Relaxed structures from a DFT study of gaseous BF2(OH); name: difluoro(hydroxy)borane

They can include metastable forms and fragments. An ion may have rearranged or come apart. Learned potentials proposed many of the starting structures.

The neutral form of BF2(OH) (1 B, 2 F, 1 H and 1 O atoms, singlet), relaxed in ωB97X-D3(BJ):
5
pbc="F F F"
B 0.059 0.338 -0.176
F -0.295 1.61 -0.259
F 1.019 -0.106 -0.99
O -0.553 -0.468 0.72
H -0.231 -1.374 0.704

The cation of BF2(OH) (1 B, 2 F, 1 H and 1 O atoms, charge +1, doublet), relaxed in ωB97X-D3(BJ):
5
pbc="F F F"
B 0.159 0.388 -0.346
F -0.268 1.534 0.022
F 1.061 -0.034 -1.144
O -0.624 -0.752 0.299
H -0.328 -1.136 1.169
